Relaxed structures: KAgBr2

Hydrostatic pressure was applied to KAgBr2. The atoms and the lattice relaxed at each pressure.

KAgBr2 (P-3m1), at 1 GPa, relaxed in r2SCAN (VASP):
{"group": "P-3m1", "cell": {"a": 4.239, "c": 7.288}, "sites": [["Ag", "1b", 0, 0, 0.5], ["Br", "2d", "1/3", "2/3", 0.7144], ["K", "1a", 0, 0, 0]]}

KAgBr2 (P-3m1), at 1 GPa, relaxed in PBEsol (GPAW):
{"group": "P-3m1", "cell": {"a": 4.186, "c": 7.161}, "sites": [["Ag", "1b", 0, 0, 0.5], ["Br", "2d", "1/3", "2/3", 0.7107], ["K", "1a", 0, 0, 0]]}

KAgBr2 (P-3m1), at 2 GPa, relaxed in r2SCAN (VASP):
{"group": "P-3m1", "cell": {"a": 4.194, "c": 7.235}, "sites": [["Ag", "1b", 0, 0, 0.5], ["Br", "2d", "1/3", "2/3", 0.7154], ["K", "1a", 0, 0, 0]]}

KAgBr2 (P-3m1), at 2 GPa, relaxed in PBEsol (GPAW):
{"group": "P-3m1", "cell": {"a": 4.143, "c": 7.111}, "sites": [["Ag", "1b", 0, 0, 0.5], ["Br", "2d", "1/3", "2/3", 0.712], ["K", "1a", 0, 0, 0]]}

KAgBr2 (P-3m1), at 3 GPa, relaxed in r2SCAN (VASP):
{"group": "P-3m1", "cell": {"a": 4.154, "c": 7.19}, "sites": [["Ag", "1b", 0, 0, 0.5], ["Br", "2d", "1/3", "2/3", 0.7164], ["K", "1a", 0, 0, 0]]}

KAgBr2 (P-3m1), at 3 GPa, relaxed in PBEsol (GPAW):
{"group": "P-3m1", "cell": {"a": 4.105, "c": 7.07}, "sites": [["Ag", "1b", 0, 0, 0.5], ["Br", "2d", "1/3", "2/3", 0.7133], ["K", "1a", 0, 0, 0]]}
